Relaxed structures from a DFT study of BHOC(CH3)(CHC(CH3)(O)) adsorbed on Ir(111)

They can include metastable forms and reference structures, such as a clean host or a free molecule. Learned potentials proposed many of the starting structures, and made any amorphous part.

A slab (BC5H8Ir96O2), relaxed in rev-vdW-DF2 with the first 64 atoms held:
112
Lattice="10.9144 0 0 -5.4572 9.4522 0 0 0 30" pbc="T T F"
Ir 1.364 0.788 6
Ir 4.093 0.788 6
Ir 6.822 0.788 6
Ir 9.55 0.788 6
Ir 0 3.151 6
Ir 2.729 3.151 6
Ir 5.457 3.151 6
Ir 8.186 3.151 6
Ir -1.364 5.514 6
Ir 1.364 5.514 6
Ir 4.093 5.514 6
Ir 6.822 5.514 6
Ir -2.729 7.877 6
Ir 0 7.877 6
Ir 2.729 7.877 6
Ir 5.457 7.877 6
Ir 0 0 8.228
Ir 2.729 0 8.228
Ir 5.457 0 8.228
Ir 8.186 0 8.228
Ir -1.364 2.363 8.228
Ir 1.364 2.363 8.228
Ir 4.093 2.363 8.228
Ir 6.822 2.363 8.228
Ir -2.729 4.726 8.228
Ir 0 4.726 8.228
Ir 2.729 4.726 8.228
Ir 5.457 4.726 8.228
Ir -4.093 7.089 8.228
Ir -1.364 7.089 8.228
Ir 1.364 7.089 8.228
Ir 4.093 7.089 8.228
Ir 0 1.575 10.456
Ir 2.729 1.575 10.456
Ir 5.457 1.575 10.456
Ir 8.186 1.575 10.456
Ir -1.364 3.938 10.456
Ir 1.364 3.938 10.456
Ir 4.093 3.938 10.456
Ir 6.822 3.938 10.456
Ir -2.729 6.301 10.456
Ir 0 6.301 10.456
Ir 2.729 6.301 10.456
Ir 5.457 6.301 10.456
Ir -4.093 8.665 10.456
Ir -1.364 8.665 10.456
Ir 1.364 8.665 10.456
Ir 4.093 8.665 10.456
Ir 1.364 0.788 12.684
Ir 4.093 0.788 12.684
Ir 6.822 0.788 12.684
Ir 9.55 0.788 12.684
Ir 0 3.151 12.684
Ir 2.729 3.151 12.684
Ir 5.457 3.151 12.684
Ir 8.186 3.151 12.684
Ir -1.364 5.514 12.684
Ir 1.364 5.514 12.684
Ir 4.093 5.514 12.684
Ir 6.822 5.514 12.684
Ir -2.729 7.877 12.684
Ir 0 7.877 12.684
Ir 2.729 7.877 12.684
Ir 5.457 7.877 12.684
Ir 0 0.003 14.895
Ir 2.743 0.011 14.926
Ir 6.813 2.343 14.901
Ir 1.387 2.352 14.925
Ir 4.093 2.35 14.918
Ir 9.549 2.352 14.905
Ir -2.722 4.716 14.885
Ir 0.01 4.726 14.902
Ir 2.729 4.725 14.899
Ir 5.458 4.718 14.89
Ir -4.084 7.093 14.89
Ir -1.352 7.104 14.913
Ir 1.366 7.101 14.896
Ir 4.088 7.092 14.893
Ir 2.717 9.447 14.895
Ir -0.002 9.449 14.957
Ir 0.005 1.567 17.082
Ir 5.471 1.623 17.149
Ir 8.215 1.579 17.077
Ir -1.354 3.933 17.08
Ir 1.375 3.937 17.081
Ir 6.844 3.944 17.058
Ir 4.089 3.986 17.06
Ir -2.734 6.269 17.057
Ir 0.022 6.269 17.073
Ir 2.733 6.311 17.078
Ir 5.468 6.301 17.074
Ir -4.135 8.648 17.055
Ir -1.373 8.605 17.133
Ir 4.092 8.658 17.079
Ir 2.751 1.573 17.228
Ir 1.371 8.678 17.221
C 5.076 1.614 19.216
O -1.865 8.495 19.199
B 1.065 9.03 19.249
C 3.537 1.419 19.262
H 4.868 3.741 19.647
C 3.126 0.099 19.722
H 3.049 2.222 19.83
H 6.527 3.107 19.845
O 5.789 0.544 19.862
C 5.46 2.874 19.982
H 1.605 8.249 19.998
H 1.318 0.605 20.727
C -3.266 9.404 20.877
H -3.589 8.362 20.988
H 5.271 2.708 21.058
H 2.696 0.287 21.798

A slab (BC5H8Ir96O2), relaxed in rev-vdW-DF2 with the first 64 atoms held:
112
Lattice="10.9144 0 0 -5.4572 9.4522 0 0 0 30" pbc="T T F"
Ir 1.364 0.788 6
Ir 4.093 0.788 6
Ir 6.822 0.788 6
Ir 9.55 0.788 6
Ir 0 3.151 6
Ir 2.729 3.151 6
Ir 5.457 3.151 6
Ir 8.186 3.151 6
Ir -1.364 5.514 6
Ir 1.364 5.514 6
Ir 4.093 5.514 6
Ir 6.822 5.514 6
Ir -2.729 7.877 6
Ir 0 7.877 6
Ir 2.729 7.877 6
Ir 5.457 7.877 6
Ir 0 0 8.228
Ir 2.729 0 8.228
Ir 5.457 0 8.228
Ir 8.186 0 8.228
Ir -1.364 2.363 8.228
Ir 1.364 2.363 8.228
Ir 4.093 2.363 8.228
Ir 6.822 2.363 8.228
Ir -2.729 4.726 8.228
Ir 0 4.726 8.228
Ir 2.729 4.726 8.228
Ir 5.457 4.726 8.228
Ir -4.093 7.089 8.228
Ir -1.364 7.089 8.228
Ir 1.364 7.089 8.228
Ir 4.093 7.089 8.228
Ir 0 1.575 10.456
Ir 2.729 1.575 10.456
Ir 5.457 1.575 10.456
Ir 8.186 1.575 10.456
Ir -1.364 3.938 10.456
Ir 1.364 3.938 10.456
Ir 4.093 3.938 10.456
Ir 6.822 3.938 10.456
Ir -2.729 6.301 10.456
Ir 0 6.301 10.456
Ir 2.729 6.301 10.456
Ir 5.457 6.301 10.456
Ir -4.093 8.665 10.456
Ir -1.364 8.665 10.456
Ir 1.364 8.665 10.456
Ir 4.093 8.665 10.456
Ir 1.364 0.788 12.684
Ir 4.093 0.788 12.684
Ir 6.822 0.788 12.684
Ir 9.55 0.788 12.684
Ir 0 3.151 12.684
Ir 2.729 3.151 12.684
Ir 5.457 3.151 12.684
Ir 8.186 3.151 12.684
Ir -1.364 5.514 12.684
Ir 1.364 5.514 12.684
Ir 4.093 5.514 12.684
Ir 6.822 5.514 12.684
Ir -2.729 7.877 12.684
Ir 0 7.877 12.684
Ir 2.729 7.877 12.684
Ir 5.457 7.877 12.684
Ir -0.007 0.032 14.873
Ir 5.467 0.007 14.861
Ir 8.196 0.006 14.893
Ir 1.375 2.342 14.937
Ir 4.08 2.338 14.915
Ir -1.341 2.362 14.93
Ir 6.829 2.369 14.908
Ir -2.721 4.739 14.911
Ir 0.01 4.705 14.923
Ir 2.715 4.699 14.928
Ir 5.456 4.718 14.894
Ir -4.077 7.083 14.897
Ir -1.376 7.076 14.907
Ir 1.361 7.08 14.896
Ir 4.103 7.086 14.895
Ir -2.731 9.445 14.895
Ir -4.176 8.592 17.039
Ir 5.485 1.558 17.073
Ir 8.182 1.555 17.082
Ir 4.111 3.911 17.074
Ir 6.815 3.937 17.08
Ir -1.399 3.952 17.066
Ir 0.029 6.29 17.076
Ir 2.744 6.306 17.07
Ir 5.436 6.258 17.078
Ir -1.276 8.618 17.083
Ir 1.377 8.659 17.068
Ir 4.085 8.658 17.068
Ir 2.783 1.512 17.213
Ir 1.374 3.933 17.15
Ir 0.016 1.562 17.273
Ir -2.724 6.324 17.433
B -2.754 8.3 18.535
H -2.699 5.91 18.967
O 1.051 3.692 19.159
C 2.393 1.056 19.276
C 0.905 1.279 19.302
C 0.327 2.592 19.386
O -2.831 9.084 19.647
H 0.337 0.483 19.797
H -1.497 3.665 19.816
H 4.287 1.607 20.131
H 3.091 2.942 20.073
C 3.226 1.867 20.247
H 9.367 1.923 20.249
C -0.913 2.817 20.21
H -0.591 3.08 21.233
H 2.918 1.625 21.28

A slab (BC5H8Ir96O2), relaxed in rev-vdW-DF2 with the first 64 atoms held:
112
Lattice="10.9144 0 0 -5.4572 9.4522 0 0 0 30" pbc="T T F"
Ir 1.364 0.788 6
Ir 4.093 0.788 6
Ir 6.822 0.788 6
Ir 9.55 0.788 6
Ir 0 3.151 6
Ir 2.729 3.151 6
Ir 5.457 3.151 6
Ir 8.186 3.151 6
Ir -1.364 5.514 6
Ir 1.364 5.514 6
Ir 4.093 5.514 6
Ir 6.822 5.514 6
Ir -2.729 7.877 6
Ir 0 7.877 6
Ir 2.729 7.877 6
Ir 5.457 7.877 6
Ir 0 0 8.228
Ir 2.729 0 8.228
Ir 5.457 0 8.228
Ir 8.186 0 8.228
Ir -1.364 2.363 8.228
Ir 1.364 2.363 8.228
Ir 4.093 2.363 8.228
Ir 6.822 2.363 8.228
Ir -2.729 4.726 8.228
Ir 0 4.726 8.228
Ir 2.729 4.726 8.228
Ir 5.457 4.726 8.228
Ir -4.093 7.089 8.228
Ir -1.364 7.089 8.228
Ir 1.364 7.089 8.228
Ir 4.093 7.089 8.228
Ir 0 1.575 10.456
Ir 2.729 1.575 10.456
Ir 5.457 1.575 10.456
Ir 8.186 1.575 10.456
Ir -1.364 3.938 10.456
Ir 1.364 3.938 10.456
Ir 4.093 3.938 10.456
Ir 6.822 3.938 10.456
Ir -2.729 6.301 10.456
Ir 0 6.301 10.456
Ir 2.729 6.301 10.456
Ir 5.457 6.301 10.456
Ir -4.093 8.665 10.456
Ir -1.364 8.665 10.456
Ir 1.364 8.665 10.456
Ir 4.093 8.665 10.456
Ir 1.364 0.788 12.684
Ir 4.093 0.788 12.684
Ir 6.822 0.788 12.684
Ir 9.55 0.788 12.684
Ir 0 3.151 12.684
Ir 2.729 3.151 12.684
Ir 5.457 3.151 12.684
Ir 8.186 3.151 12.684
Ir -1.364 5.514 12.684
Ir 1.364 5.514 12.684
Ir 4.093 5.514 12.684
Ir 6.822 5.514 12.684
Ir -2.729 7.877 12.684
Ir 0 7.877 12.684
Ir 2.729 7.877 12.684
Ir 5.457 7.877 12.684
Ir 0.012 0.02 14.912
Ir 2.734 0.028 14.919
Ir 5.459 0.002 14.898
Ir 8.195 -0.001 14.892
Ir -1.347 2.364 14.893
Ir 1.366 2.373 14.92
Ir 4.068 2.361 14.94
Ir 6.818 2.359 14.895
Ir 0.016 4.716 14.909
Ir 2.718 4.699 14.942
Ir 5.45 4.709 14.887
Ir 8.19 4.713 14.901
Ir -1.365 7.085 14.893
Ir 1.374 7.074 14.894
Ir 4.094 7.078 14.896
Ir 6.815 7.085 14.894
Ir 2.756 1.522 17.142
Ir 5.499 1.555 17.079
Ir 8.201 1.56 17.074
Ir -1.392 3.944 17.057
Ir 6.831 3.927 17.069
Ir -2.729 6.287 17.074
Ir -0.006 6.321 17.066
Ir 2.75 6.326 17.074
Ir 5.463 6.285 17.076
Ir -4.08 8.605 17.058
Ir -1.337 8.632 17.073
Ir 1.381 8.663 17.074
Ir 4.096 8.656 17.076
Ir 0.021 1.528 17.165
Ir 4.122 3.933 17.175
Ir 1.349 4.005 17.294
O 2.176 1.318 19.076
C 0.865 1.698 19.186
C 0.637 3.169 19.218
B 4.014 3.686 19.232
H -0.392 3.45 19.479
C 1.617 4.203 19.458
H 0.153 5.778 19.773
H 4.979 3.395 19.892
H 1.857 6.303 19.902
O 2.869 3.86 19.954
H -5.267 9.269 19.996
C 1.156 5.482 20.115
C 0.111 0.89 20.223
H 9.963 1.171 20.253
H 0.561 1.074 21.214
H 1.133 5.324 21.207

A slab (BC5H8Ir96O2), relaxed in rev-vdW-DF2 with the first 64 atoms held:
112
Lattice="10.9144 0 0 -5.4572 9.4522 0 0 0 30" pbc="T T F"
Ir 1.364 0.788 6
Ir 4.093 0.788 6
Ir 6.822 0.788 6
Ir 9.55 0.788 6
Ir 0 3.151 6
Ir 2.729 3.151 6
Ir 5.457 3.151 6
Ir 8.186 3.151 6
Ir -1.364 5.514 6
Ir 1.364 5.514 6
Ir 4.093 5.514 6
Ir 6.822 5.514 6
Ir -2.729 7.877 6
Ir 0 7.877 6
Ir 2.729 7.877 6
Ir 5.457 7.877 6
Ir 0 0 8.228
Ir 2.729 0 8.228
Ir 5.457 0 8.228
Ir 8.186 0 8.228
Ir -1.364 2.363 8.228
Ir 1.364 2.363 8.228
Ir 4.093 2.363 8.228
Ir 6.822 2.363 8.228
Ir -2.729 4.726 8.228
Ir 0 4.726 8.228
Ir 2.729 4.726 8.228
Ir 5.457 4.726 8.228
Ir -4.093 7.089 8.228
Ir -1.364 7.089 8.228
Ir 1.364 7.089 8.228
Ir 4.093 7.089 8.228
Ir 0 1.575 10.456
Ir 2.729 1.575 10.456
Ir 5.457 1.575 10.456
Ir 8.186 1.575 10.456
Ir -1.364 3.938 10.456
Ir 1.364 3.938 10.456
Ir 4.093 3.938 10.456
Ir 6.822 3.938 10.456
Ir -2.729 6.301 10.456
Ir 0 6.301 10.456
Ir 2.729 6.301 10.456
Ir 5.457 6.301 10.456
Ir -4.093 8.665 10.456
Ir -1.364 8.665 10.456
Ir 1.364 8.665 10.456
Ir 4.093 8.665 10.456
Ir 1.364 0.788 12.684
Ir 4.093 0.788 12.684
Ir 6.822 0.788 12.684
Ir 9.55 0.788 12.684
Ir 0 3.151 12.684
Ir 2.729 3.151 12.684
Ir 5.457 3.151 12.684
Ir 8.186 3.151 12.684
Ir -1.364 5.514 12.684
Ir 1.364 5.514 12.684
Ir 4.093 5.514 12.684
Ir 6.822 5.514 12.684
Ir -2.729 7.877 12.684
Ir 0 7.877 12.684
Ir 2.729 7.877 12.684
Ir 5.457 7.877 12.684
Ir 0.011 0.025 14.921
Ir 2.725 0.006 14.887
Ir 5.458 0.005 14.891
Ir 8.195 0.015 14.92
Ir -1.358 2.362 14.939
Ir 1.364 2.362 14.903
Ir 4.087 2.375 14.897
Ir 6.827 2.363 14.905
Ir -2.719 4.712 14.914
Ir -0.015 4.699 14.913
Ir 2.74 4.707 14.898
Ir 5.46 4.724 14.896
Ir -4.09 7.09 14.905
Ir -1.362 7.082 14.899
Ir 1.37 7.074 14.893
Ir 4.096 7.094 14.894
Ir 2.802 1.534 17.137
Ir 5.444 1.549 17.062
Ir 8.151 1.545 17.131
Ir 1.395 4.016 17.096
Ir 6.82 3.97 17.05
Ir -2.715 6.31 17.082
Ir 0.008 6.3 17.077
Ir 2.737 6.312 17.075
Ir 5.466 6.317 17.075
Ir -4.075 8.633 17.078
Ir 1.359 8.636 17.068
Ir 4.106 8.643 17.072
Ir -1.354 8.656 17.078
Ir -0.016 1.551 17.232
Ir -1.371 3.937 17.23
Ir 4.14 3.954 17.162
B 1.565 2.421 18.502
H 4.235 3.988 18.761
O 7.771 1.947 19.203
C -0.248 2.017 19.327
C -1.156 3.246 19.31
C 8.369 2.988 19.639
O 1.084 2.473 19.772
H 9.368 0.367 19.921
H -0.719 4.08 19.874
H 0.202 0.095 20.157
C 10.312 0.84 20.212
H 6.546 3.792 20.438
H 7.957 4.913 20.492
C 7.629 3.87 20.594
H -0.678 1.19 21.259
H 7.863 3.543 21.622

A slab (BC5H8Ir96O2), relaxed in rev-vdW-DF2 with the first 64 atoms held:
112
Lattice="10.9144 0 0 -5.4572 9.4522 0 0 0 30" pbc="T T F"
Ir 1.364 0.788 6
Ir 4.093 0.788 6
Ir 6.822 0.788 6
Ir 9.55 0.788 6
Ir 0 3.151 6
Ir 2.729 3.151 6
Ir 5.457 3.151 6
Ir 8.186 3.151 6
Ir -1.364 5.514 6
Ir 1.364 5.514 6
Ir 4.093 5.514 6
Ir 6.822 5.514 6
Ir -2.729 7.877 6
Ir 0 7.877 6
Ir 2.729 7.877 6
Ir 5.457 7.877 6
Ir 0 0 8.228
Ir 2.729 0 8.228
Ir 5.457 0 8.228
Ir 8.186 0 8.228
Ir -1.364 2.363 8.228
Ir 1.364 2.363 8.228
Ir 4.093 2.363 8.228
Ir 6.822 2.363 8.228
Ir -2.729 4.726 8.228
Ir 0 4.726 8.228
Ir 2.729 4.726 8.228
Ir 5.457 4.726 8.228
Ir -4.093 7.089 8.228
Ir -1.364 7.089 8.228
Ir 1.364 7.089 8.228
Ir 4.093 7.089 8.228
Ir 0 1.575 10.456
Ir 2.729 1.575 10.456
Ir 5.457 1.575 10.456
Ir 8.186 1.575 10.456
Ir -1.364 3.938 10.456
Ir 1.364 3.938 10.456
Ir 4.093 3.938 10.456
Ir 6.822 3.938 10.456
Ir -2.729 6.301 10.456
Ir 0 6.301 10.456
Ir 2.729 6.301 10.456
Ir 5.457 6.301 10.456
Ir -4.093 8.665 10.456
Ir -1.364 8.665 10.456
Ir 1.364 8.665 10.456
Ir 4.093 8.665 10.456
Ir 1.364 0.788 12.684
Ir 4.093 0.788 12.684
Ir 6.822 0.788 12.684
Ir 9.55 0.788 12.684
Ir 0 3.151 12.684
Ir 2.729 3.151 12.684
Ir 5.457 3.151 12.684
Ir 8.186 3.151 12.684
Ir -1.364 5.514 12.684
Ir 1.364 5.514 12.684
Ir 4.093 5.514 12.684
Ir 6.822 5.514 12.684
Ir -2.729 7.877 12.684
Ir 0 7.877 12.684
Ir 2.729 7.877 12.684
Ir 5.457 7.877 12.684
Ir 5.463 0.014 14.935
Ir 8.193 0.021 14.924
Ir -1.361 2.372 14.899
Ir 1.367 2.363 14.891
Ir 4.123 2.351 14.917
Ir 6.832 2.368 14.898
Ir -2.717 4.724 14.925
Ir -0.018 4.718 14.903
Ir 2.734 4.721 14.891
Ir 5.497 4.712 14.922
Ir -1.367 7.082 14.896
Ir 1.355 7.088 14.896
Ir 4.105 7.08 14.907
Ir 6.828 7.076 14.89
Ir -5.453 9.448 14.897
Ir -2.722 9.441 14.892
Ir 0.041 1.549 17.068
Ir 8.221 1.508 17.108
Ir 2.715 1.561 17.07
Ir 5.426 1.561 17.149
Ir 1.371 3.933 17.071
Ir 4.051 3.958 17.058
Ir 0.018 6.298 17.077
Ir 2.729 6.295 17.076
Ir 5.463 6.297 17.078
Ir 1.378 8.623 17.075
Ir 4.111 8.637 17.079
Ir -4.082 8.652 17.073
Ir -1.372 8.65 17.075
Ir -1.318 3.939 17.172
Ir 6.766 3.917 17.219
Ir -2.719 6.31 17.185
C 7.856 2.963 18.913
H 8.1 1.822 18.982
O 5.677 2.002 19.127
C -1.829 3.757 19.246
B -2.473 6.136 19.224
C 6.431 3.115 19.27
H -0.594 2.022 19.716
O -2.098 4.995 19.872
H -2.701 7.073 19.95
C -0.813 3.027 20.108
H 0.126 3.597 20.144
H 4.851 4.246 20.142
C 5.911 4.035 20.342
H 6.465 4.974 20.412
H -1.21 2.935 21.135
H 5.978 3.509 21.311
